Relaxed structures from a DFT study of a free-standing 1.07 nm thick (0001) film of Ru (P63/mmc); 5 atomic layers

They can include metastable forms, forms that only their symmetry keeps from distorting, and reference structures, such as a clean host or a free molecule. Many lattices were held, and may come from another functional.

A film (5 Ru atoms), relaxed in PBEsol:
5
Lattice="2.7086 0 0 1.3543 2.3458 0 0 0 23.5" pbc="T T F"
Ru 1.354 0.782 7.573
Ru 2.709 1.564 9.619
Ru 1.354 0.782 11.75
Ru 2.709 1.564 13.881
Ru 1.354 0.782 15.927

A film (5 Ru atoms), relaxed in r2SCAN:
5
Lattice="2.7086 0 0 1.3543 2.3458 0 0 0 23.5" pbc="T T F"
Ru 1.354 0.782 7.549
Ru 2.709 1.564 9.606
Ru 1.354 0.782 11.75
Ru 2.709 1.564 13.894
Ru 1.354 0.782 15.951
